Relaxed surfaces of Pb3Ti2O7 (I4/mmm)

Miller indices refer to the conventional cell with roughly a = 4.0 Å, c = 20.9 Å. A slab's termination, or an adsorbate's site, needn't be the most stable one. Unless it was free, the lattice is the bulk crystal's, which may come from another functional.

A (001) slab (14 O, 6 Pb and 4 Ti atoms), relaxed in r2SCAN with the first 10 atoms held:
24
Lattice="3.9226 3.9226 0 -3.9226 3.9226 0 0 0 22.5987" pbc="T T F"
Pb -1.744 5.909 6.14
Pb 1.83 5.864 6.121
O -0.007 4.26 6.16
O 0.046 7.493 6.16
O 0.351 1.944 7.913
O -1.941 3.515 7.993
Ti -0.025 3.9 8.001
Ti 3.904 3.928 8.004
O 1.977 4.265 7.951
O -0.426 5.874 8.163
O -0.02 0.029 10.049
Pb 1.931 5.886 10.042
O 0.032 3.902 10.051
Pb -1.961 5.86 10.058
O -1.969 3.502 11.928
Ti 0.01 3.906 12.092
Ti 3.899 3.909 12.099
O -0.397 5.902 12.102
O 0.353 1.974 12.154
O 1.948 4.269 12.195
O -3.584 3.914 13.94
O -0.355 3.964 13.937
Pb -1.94 2.189 13.963
Pb -1.976 5.761 13.974

A (001) slab with H added as an adsorbate (1 H, 14 O, 6 Pb and 4 Ti atoms), relaxed in r2SCAN with the first 10 atoms held:
25
Lattice="3.9226 3.9226 0 -3.9226 3.9226 0 0 0 22.5987" pbc="T T F"
Pb -1.744 5.909 6.14
Pb 1.83 5.864 6.121
O -0.007 4.26 6.16
O 0.046 7.493 6.16
O 0.351 1.944 7.913
O -1.941 3.515 7.993
Ti -0.025 3.9 8.001
Ti 3.904 3.928 8.004
O 1.977 4.265 7.951
O -0.426 5.874 8.163
Pb 1.946 1.969 9.969
Pb -1.91 2.064 9.998
O -0.018 0.019 10.095
O -0.034 3.787 10.1
Ti -0.008 7.807 11.953
O -2.017 3.583 12.101
Ti 0.049 3.926 12.136
O -0.314 5.895 12.135
O 1.967 4.182 12.223
O 0.249 1.896 12.278
Pb -1.717 2.024 13.901
Pb -1.885 5.72 13.911
O -0.256 3.937 13.992
O 0.134 0.161 14.241
H -0.025 7.533 15.062

A (001) slab with H added as an adsorbate (1 H, 14 O, 6 Pb and 4 Ti atoms, net moment 1 μB), relaxed in r2SCAN with the first 10 atoms held:
25
Lattice="3.9226 3.9226 0 -3.9226 3.9226 0 0 0 22.5987" pbc="T T F"
Pb -1.744 5.909 6.14
Pb 1.83 5.864 6.121
O -0.007 4.26 6.16
O 0.046 7.493 6.16
O 0.351 1.944 7.913
O -1.941 3.515 7.993
Ti -0.025 3.9 8.001
Ti 3.904 3.928 8.004
O 1.977 4.265 7.951
O -0.426 5.874 8.163
Pb -1.908 2.067 10
Pb -1.904 5.86 9.997
O -0.11 3.828 10.116
O 3.906 3.936 10.1
Ti 3.897 3.929 11.958
O -2.049 3.507 12.126
Ti 0.058 3.904 12.133
O -0.382 5.876 12.11
O 1.948 4.161 12.222
O 0.231 1.887 12.289
Pb -1.775 2.134 13.929
Pb -1.748 5.834 13.938
O -0.28 3.983 13.999
O 0.101 7.484 14.222
H -0.028 0.15 15.026

A (001) slab with H added as an adsorbate (1 H, 14 O, 6 Pb and 4 Ti atoms, net moment 1 μB), relaxed in r2SCAN with the first 10 atoms held:
25
Lattice="3.9226 3.9226 0 -3.9226 3.9226 0 0 0 22.5987" pbc="T T F"
Pb -1.744 5.909 6.14
Pb 1.83 5.864 6.121
O -0.007 4.26 6.16
O 0.046 7.493 6.16
O 0.351 1.944 7.913
O -1.941 3.515 7.993
Ti -0.025 3.9 8.001
Ti 3.904 3.928 8.004
O 1.977 4.265 7.951
O -0.426 5.874 8.163
Pb 1.878 1.956 9.976
Pb 1.822 6.001 9.992
O -3.828 3.881 10.1
O 0.009 3.873 10.094
Ti -0.007 3.902 11.95
O -1.922 3.535 12.102
Ti 3.83 3.938 12.135
O 0.281 1.953 12.169
O 1.911 4.164 12.227
O -0.339 5.826 12.221
Pb 1.838 1.848 13.903
Pb -2.119 2.139 13.915
O -3.667 3.925 13.986
O -0.353 3.857 14.218
H 0.129 3.923 15.046

A (001) slab (14 O, 6 Pb and 4 Ti atoms), relaxed in r2SCAN with the first 10 atoms held:
24
Lattice="3.9226 3.9226 0 -3.9226 3.9226 0 0 0 22.5987" pbc="T T F"
Pb -1.744 5.909 6.14
Pb 1.83 5.864 6.121
O -0.007 4.26 6.16
O 0.046 7.493 6.16
O 0.351 1.944 7.913
O -1.941 3.515 7.993
Ti -0.025 3.9 8.001
Ti 3.904 3.928 8.004
O 1.977 4.265 7.951
O -0.426 5.874 8.163
Pb 2.031 2.041 10.061
Pb -1.901 2.072 10.053
O -0.039 3.822 10.055
O 3.896 3.908 10.051
O -1.995 3.517 12.009
O -0.402 5.845 11.991
Ti -3.84 3.995 12.1
Ti 0.078 4.002 12.094
O 0.266 1.927 12.232
O 1.93 4.201 12.179
Pb -1.791 2.261 13.991
O -0.29 4.052 13.956
Pb -1.644 6.022 14.004
O 0.119 7.538 13.954

A (001) slab (28 O, 12 Pb and 8 Ti atoms), relaxed in r2SCAN with the first 8 atoms held:
48
Lattice="7.8453 0 0 0 7.8453 0 0 0 22.5987" pbc="T T F"
O 0 0 10.055
O 3.923 0 10.055
Pb 1.961 1.961 10.055
Pb 5.884 1.961 10.055
O 0 3.923 10.055
O 3.923 3.923 10.055
Pb 1.961 5.884 10.055
Pb 5.884 5.884 10.055
Pb 6.017 1.637 6.112
Pb 2.284 1.828 6.113
Pb 2.096 5.56 6.111
Pb 6.209 5.752 6.112
O 4.04 0.287 6.16
O 3.637 3.806 6.161
O 0.119 4.212 6.161
O 7.56 7.73 6.161
O 0.301 1.989 7.926
O 5.86 3.631 7.934
O 4.223 5.911 7.927
O 1.938 7.554 7.934
Ti 3.996 3.845 8.024
Ti 0.081 3.851 8.024
Ti 0.073 7.768 8.025
Ti 4.003 7.773 8.024
O 5.848 0.429 8.11
O 3.503 1.998 8.113
O 1.926 4.351 8.111
O 7.425 5.921 8.114
O 1.986 0.429 12.005
O 4.342 1.989 11.997
O 5.908 4.351 12.004
O 0.419 5.911 11.998
Ti 3.859 3.839 12.091
Ti 7.763 3.854 12.091
Ti 3.841 7.778 12.091
Ti 7.782 7.761 12.092
O 7.513 1.991 12.19
O 1.988 3.601 12.18
O 3.59 5.914 12.19
O 5.91 7.523 12.178
O 3.798 0.292 13.948
O 4.21 3.798 13.948
O 7.721 4.213 13.948
O 0.287 7.719 13.948
Pb 1.815 1.657 13.994
Pb 5.582 1.815 13.993
Pb 5.739 5.581 13.994
Pb 1.662 5.735 13.992

A (001) slab with H2O added as an adsorbate (2 H, 29 O, 12 Pb and 8 Ti atoms), relaxed in r2SCAN with the first 20 atoms held:
51
Lattice="7.8453 0 0 0 7.8453 0 0 0 22.5987" pbc="T T F"
Pb 6.017 1.637 6.108
Pb 2.284 1.828 6.11
Pb 2.096 5.56 6.108
Pb 6.209 5.752 6.109
O 4.04 0.287 6.157
O 3.637 3.806 6.158
O 0.119 4.212 6.158
O 7.56 7.73 6.158
O 0.301 1.989 7.923
O 5.86 3.631 7.931
O 4.223 5.911 7.924
O 1.938 7.554 7.931
Ti 3.996 3.845 8.021
Ti 0.081 3.851 8.021
Ti 0.073 7.768 8.021
Ti 4.003 7.773 8.02
O 5.848 0.429 8.107
O 3.503 1.998 8.11
O 1.926 4.351 8.108
O 7.425 5.921 8.11
O 7.837 0.149 10.04
O 3.863 0.008 10.05
Pb 1.964 1.831 10.058
Pb 5.963 1.865 10.055
O 7.79 3.922 10.054
O 3.916 4.061 10.063
Pb 2.036 5.804 10.051
Pb 5.899 5.772 10.065
O 1.955 0.407 12.027
O 4.292 2.014 11.981
O 5.887 4.346 12.034
O 0.352 5.929 11.951
Ti 3.87 3.823 12.073
Ti 7.789 3.843 12.086
Ti 7.808 7.734 12.099
Ti 3.856 7.755 12.097
O 7.509 2.013 12.216
O 1.976 3.66 12.167
O 3.6 5.927 12.208
O 5.884 7.581 12.158
O 3.797 0.304 13.944
O 7.73 4.245 13.939
Pb 1.804 1.639 14.023
Pb 5.613 1.779 13.974
O 4.204 3.797 13.98
Pb 5.758 5.591 13.982
Pb 1.664 5.717 14.035
O 0.236 7.708 13.96
H 3.444 3.802 15.429
O 2.822 3.808 16.211
H 3.357 4.016 16.98

A (001) slab with H2O added as an adsorbate (2 H, 29 O, 12 Pb and 8 Ti atoms), relaxed in r2SCAN with the first 20 atoms held:
51
Lattice="7.8453 0 0 0 7.8453 0 0 0 22.5987" pbc="T T F"
Pb 6.017 1.637 6.108
Pb 2.284 1.828 6.11
Pb 2.096 5.56 6.108
Pb 6.209 5.752 6.109
O 4.04 0.287 6.157
O 3.637 3.806 6.158
O 0.119 4.212 6.158
O 7.56 7.73 6.158
O 0.301 1.989 7.923
O 5.86 3.631 7.931
O 4.223 5.911 7.924
O 1.938 7.554 7.931
Ti 3.996 3.845 8.021
Ti 0.081 3.851 8.021
Ti 0.073 7.768 8.021
Ti 4.003 7.773 8.02
O 5.848 0.429 8.107
O 3.503 1.998 8.11
O 1.926 4.351 8.108
O 7.425 5.921 8.11
O 3.811 0.026 10.039
O 7.831 0.15 10
Pb 1.995 1.781 10.06
Pb 6.003 1.81 10.084
O 7.793 3.928 10.07
O 3.86 4.034 10.093
Pb 2.03 5.841 10.06
Pb 6.014 5.807 10.108
O 0.196 5.929 11.894
O 1.928 0.344 12.043
O 4.209 2.038 12.021
Ti 3.946 3.846 11.971
Ti 0.016 3.841 12.088
O 5.844 4.307 12.062
Ti 3.88 7.724 12.124
O 5.85 7.686 12.096
O 7.533 2.026 12.178
O 3.651 5.912 12.191
Ti 0.016 7.73 12.154
O 1.973 3.762 12.325
Pb 5.733 1.688 13.945
O 7.694 4.227 13.949
O 3.832 0.258 13.959
Pb 5.859 5.635 13.992
O 0.07 7.761 13.971
Pb 1.85 1.563 14.099
O 4.323 3.82 14.089
Pb 1.769 5.442 14.201
H 3.678 3.75 14.858
O 2.377 3.732 15.736
H 2.461 3.978 16.662

A (001) slab (28 O, 12 Pb and 8 Ti atoms), relaxed in r2SCAN with the first 20 atoms held:
48
Lattice="7.8453 0 0 0 7.8453 0 0 0 22.5987" pbc="T T F"
Pb 6.017 1.637 6.108
Pb 2.284 1.828 6.11
Pb 2.096 5.56 6.108
Pb 6.209 5.752 6.109
O 4.04 0.287 6.157
O 3.637 3.806 6.158
O 0.119 4.212 6.158
O 7.56 7.73 6.158
O 0.301 1.989 7.923
O 5.86 3.631 7.931
O 4.223 5.911 7.924
O 1.938 7.554 7.931
Ti 3.996 3.845 8.021
Ti 0.081 3.851 8.021
Ti 0.073 7.768 8.021
Ti 4.003 7.773 8.02
O 5.848 0.429 8.107
O 3.503 1.998 8.11
O 1.926 4.351 8.108
O 7.425 5.921 8.11
O 7.84 0.15 10.048
Pb 5.964 1.876 10.049
Pb 2.039 5.801 10.049
O 3.861 0 10.058
Pb 1.963 1.839 10.062
O 7.784 3.923 10.06
O 3.916 4.073 10.051
Pb 5.888 5.764 10.061
O 1.96 0.434 12.034
O 4.298 2.01 11.972
O 5.883 4.357 12.034
O 0.375 5.931 11.973
Ti 3.874 3.822 12.101
Ti 7.782 3.84 12.095
Ti 7.796 7.746 12.108
Ti 3.863 7.764 12.095
O 7.495 2.011 12.22
O 1.963 3.648 12.177
O 3.57 5.935 12.223
O 5.883 7.569 12.17
O 3.792 0.318 13.949
O 7.713 4.235 13.949
Pb 1.818 1.655 14.005
Pb 5.59 1.81 13.992
O 4.183 3.796 13.961
Pb 5.742 5.574 14.008
Pb 1.675 5.723 13.983
O 0.26 7.719 13.959

A (001) slab with NH3 added as an adsorbate (3 H, 1 N, 28 O, 12 Pb and 8 Ti atoms), relaxed in r2SCAN with the first 20 atoms held:
52
Lattice="7.8453 0 0 0 7.8453 0 0 0 22.5987" pbc="T T F"
Pb 6.017 1.637 6.108
Pb 2.284 1.828 6.11
Pb 2.096 5.56 6.108
Pb 6.209 5.752 6.109
O 4.04 0.287 6.157
O 3.637 3.806 6.158
O 0.119 4.212 6.158
O 7.56 7.73 6.158
O 0.301 1.989 7.923
O 5.86 3.631 7.931
O 4.223 5.911 7.924
O 1.938 7.554 7.931
Ti 3.996 3.845 8.021
Ti 0.081 3.851 8.021
Ti 0.073 7.768 8.021
Ti 4.003 7.773 8.02
O 5.848 0.429 8.107
O 3.503 1.998 8.11
O 1.926 4.351 8.108
O 7.425 5.921 8.11
O 7.844 0.139 10.044
Pb 1.965 1.829 10.062
Pb 5.959 1.866 10.055
O 7.787 3.927 10.054
O 3.917 4.074 10.055
Pb 2.039 5.802 10.057
Pb 5.887 5.764 10.054
O 3.864 7.843 10.054
O 1.969 0.411 12.037
O 4.264 2.009 11.952
O 5.882 4.337 12.028
O 0.369 5.929 11.971
Ti 3.88 3.804 12.081
Ti 7.784 3.829 12.081
O 5.887 7.566 12.138
Ti 7.779 7.747 12.095
Ti 3.871 7.773 12.099
O 7.558 2.001 12.191
O 1.971 3.665 12.17
O 3.594 5.94 12.235
O 7.719 4.224 13.942
O 3.807 0.338 13.956
Pb 1.771 1.661 13.962
O 4.185 3.783 13.977
Pb 5.743 5.576 13.971
Pb 1.663 5.729 13.962
O 0.247 7.713 13.954
Pb 5.552 1.816 14.121
H 3.936 3.253 15.994
N 4.306 2.536 16.619
H 3.534 1.973 16.953
H 4.723 2.991 17.421

A (001) slab with NH3 added as an adsorbate (3 H, 1 N, 28 O, 12 Pb and 8 Ti atoms), relaxed in r2SCAN with the first 20 atoms held:
52
Lattice="7.8453 0 0 0 7.8453 0 0 0 22.5987" pbc="T T F"
Pb 6.017 1.637 6.108
Pb 2.284 1.828 6.11
Pb 2.096 5.56 6.108
Pb 6.209 5.752 6.109
O 4.04 0.287 6.157
O 3.637 3.806 6.158
O 0.119 4.212 6.158
O 7.56 7.73 6.158
O 0.301 1.989 7.923
O 5.86 3.631 7.931
O 4.223 5.911 7.924
O 1.938 7.554 7.931
Ti 3.996 3.845 8.021
Ti 0.081 3.851 8.021
Ti 0.073 7.768 8.021
Ti 4.003 7.773 8.02
O 5.848 0.429 8.107
O 3.503 1.998 8.11
O 1.926 4.351 8.108
O 7.425 5.921 8.11
O 0.021 0.138 10.035
O 7.802 3.926 10.029
O 3.971 4.084 10.042
Pb 5.87 5.766 10.047
Pb 1.861 1.865 10.093
Pb 5.98 1.915 10.054
Pb 1.988 5.745 10.095
O 3.885 7.791 10.077
O 4.216 1.963 11.932
Ti 3.847 0.032 11.954
O 2.004 3.69 12.015
O 0.347 5.913 12.029
O 2.036 0.322 12.145
O 7.68 1.991 12.121
Ti 3.864 3.77 12.091
Ti 7.736 3.899 12.11
O 5.907 4.284 12.077
O 5.895 7.525 12.09
Ti 7.726 7.828 12.154
O 3.7 5.956 12.315
O 0.138 4.051 13.947
Pb 1.656 5.847 13.93
Pb 5.547 5.836 13.859
Pb 1.478 1.99 14.023
O 4.02 3.795 13.974
O 0.134 7.778 13.964
O 4.173 0.216 14.1
H 3.514 0.265 14.808
Pb 5.295 2.145 14.826
N 3.563 1.869 16.29
H 3.241 2.77 16.637
H 3.785 1.325 17.122

A (001) slab (28 O, 12 Pb and 8 Ti atoms), relaxed in r2SCAN with the first 20 atoms held:
48
Lattice="7.8453 0 0 0 7.8453 0 0 0 22.5987" pbc="T T F"
Pb 6.017 1.637 6.108
Pb 2.284 1.828 6.11
Pb 2.096 5.56 6.108
Pb 6.209 5.752 6.109
O 4.04 0.287 6.157
O 3.637 3.806 6.158
O 0.119 4.212 6.158
O 7.56 7.73 6.158
O 0.301 1.989 7.923
O 5.86 3.631 7.931
O 4.223 5.911 7.924
O 1.938 7.554 7.931
Ti 3.996 3.845 8.021
Ti 0.081 3.851 8.021
Ti 0.073 7.768 8.021
Ti 4.003 7.773 8.02
O 5.848 0.429 8.107
O 3.503 1.998 8.11
O 1.926 4.351 8.108
O 7.425 5.921 8.11
Pb 1.925 1.917 10.05
Pb 5.848 5.839 10.05
Pb 2.003 5.918 10.049
O 0.062 0.077 10.051
Pb 5.927 1.995 10.051
O 7.782 3.862 10.052
O 3.984 3.999 10.051
O 3.858 7.783 10.054
O 4.341 1.932 11.971
O 1.995 3.504 11.973
O 0.418 5.855 11.972
O 5.918 7.427 11.971
Ti 3.852 0.09 12.085
Ti 7.757 0.072 12.09
Ti 3.832 3.995 12.088
Ti 7.775 4.014 12.086
O 1.986 0.311 12.205
O 7.534 1.939 12.206
O 5.91 4.234 12.203
O 3.61 5.862 12.207
O 4.224 0.132 13.943
O 3.794 3.628 13.944
O 0.301 4.056 13.943
O 7.715 7.551 13.945
Pb 5.567 2.1 13.994
Pb 1.82 2.278 13.99
Pb 1.646 6.025 13.994
Pb 5.743 6.2 13.99

A (001) slab (21 O, 9 Pb and 6 Ti atoms), relaxed in r2SCAN+rVV10 with the first 12 atoms held:
36
Lattice="3.9101 0 0 0 3.9101 0 0 0 43.2491" pbc="T T F"
O 1.955 1.955 17.68
Pb 0 0 17.779
O 1.955 0 19.646
O 0 1.955 19.646
Ti 1.955 1.955 19.628
Pb 0 0 21.625
O 1.955 1.955 21.625
O 1.955 0 23.603
O 0 1.955 23.603
Ti 1.955 1.955 23.621
Pb 0 0 25.47
O 1.955 1.955 25.569
O 0 0 7.386
Pb 1.955 1.955 7.512
Ti 0 0 9.229
O 1.955 0 9.272
O 0 1.955 9.272
O 0 0 11.31
Pb 1.955 1.955 11.348
Ti 0 0 13.276
O 1.955 0 13.27
O 0 1.955 13.27
O 0 0 15.249
Pb 1.955 1.955 15.162
O 0 0 28
Pb 1.955 1.955 28.087
Ti 0 0 29.973
O 1.955 0 29.979
O 0 1.955 29.979
O 0 0 31.939
Pb 1.955 1.955 31.901
Ti 0 0 34.02
O 1.955 0 33.977
O 0 1.955 33.977
Pb 1.955 1.955 35.737
O 0 0 35.864
